Relaxed surfaces of Ba3K2Re2Nb2O13 (I4/mmm)

Miller indices refer to the conventional cell with roughly a = 4.0 Å, c = 37.6 Å. A slab's termination, or an adsorbate's site, needn't be the most stable one. Unless it was free, the lattice is the bulk crystal's, which may come from another functional.

A (001) slab (6 Ba, 4 K, 4 Nb, 26 O and 4 Re atoms), relaxed in r2SCAN:
44
Lattice="5.6726 0 0 0 5.6729 0 0 0 31.8722" pbc="T T F"
O 0 0 7.929
O 2.836 2.836 7.929
Ba 2.836 0 7.962
Ba 0 2.836 7.962
O 1.418 1.418 9.861
O 4.254 1.418 9.861
O 1.418 4.255 9.861
O 4.254 4.255 9.861
Nb 0 0 9.973
Nb 2.836 2.836 9.973
O 0 0 11.9
O 2.836 2.836 11.9
K 2.836 0 12.007
K 0 2.836 12.007
Re 0 0 13.898
O 1.418 1.418 13.927
O 4.254 1.418 13.927
Re 2.836 2.836 13.898
O 1.418 4.255 13.927
O 4.254 4.255 13.927
O 0 0 15.936
Ba 2.836 0 15.936
Ba 0 2.836 15.936
O 2.836 2.836 15.936
O 1.418 1.418 17.945
O 4.254 1.418 17.945
O 1.418 4.255 17.945
O 4.254 4.255 17.945
Re 0 0 17.975
Re 2.836 2.836 17.975
K 2.836 0 19.865
K 0 2.836 19.865
O 0 0 19.972
O 2.836 2.836 19.972
Nb 0 0 21.899
Nb 2.836 2.836 21.899
O 1.418 1.418 22.011
O 4.254 1.418 22.011
O 1.418 4.255 22.011
O 4.254 4.255 22.011
O 0 0 23.943
Ba 2.836 0 23.91
Ba 0 2.836 23.91
O 2.836 2.836 23.943
